Relaxed surfaces of GaSn3Zr4Te4 (P-42m)

Miller indices refer to the conventional cell with roughly a = 5.7 Å, c = 8.7 Å. A slab's termination, or an adsorbate's site, needn't be the most stable one. Unless it was free, the lattice is the bulk crystal's, which may come from another functional.

A (001) slab (1 Ga, 3 Sn, 4 Te and 4 Zr atoms), relaxed in r2SCAN:
12
Lattice="5.6934 0 0 0 5.6934 0 0 0 21.706" pbc="T T F"
Te 1.435 1.435 7.409
Te 4.258 4.258 7.409
Zr 4.308 1.385 8.555
Zr 1.385 4.308 8.555
Ga 0 0 10.853
Sn 2.847 0 10.853
Sn 0 2.847 10.853
Sn 2.847 2.847 10.853
Zr 1.385 1.385 13.152
Zr 4.308 4.308 13.152
Te 4.258 1.435 14.297
Te 1.435 4.258 14.297

A (001) slab with F added as an adsorbate (1 F, 2 Ga, 6 Sn, 8 Te and 8 Zr atoms), relaxed in r2SCAN with the first 16 atoms held:
25
Lattice="5.6934 5.6934 0 -5.6934 5.6934 0 0 0 21.706" pbc="T T F"
Te 1.435 1.435 6.159
Te -1.435 4.258 6.159
Te 4.258 4.258 6.159
Te 1.435 7.129 6.159
Zr -1.385 1.385 7.305
Zr -4.308 4.308 7.305
Zr 1.385 4.308 7.305
Zr -1.385 7.079 7.305
Ga 0 0 9.603
Sn -2.847 2.847 9.603
Sn 0 2.847 9.603
Sn 2.847 2.847 9.603
Sn -2.847 5.693 9.603
Ga 0 5.693 9.603
Sn 2.847 5.693 9.603
Sn 0 8.54 9.603
Zr -1.39 4.303 11.928
Zr 4.309 4.309 11.927
Zr 1.396 7.09 11.892
Zr 1.39 1.39 12.087
Te 1.43 4.369 13.048
Te -1.325 7.123 13.048
Te 4.146 7.126 13.051
Te 1.433 9.839 13.051
F 1.409 1.409 14.034
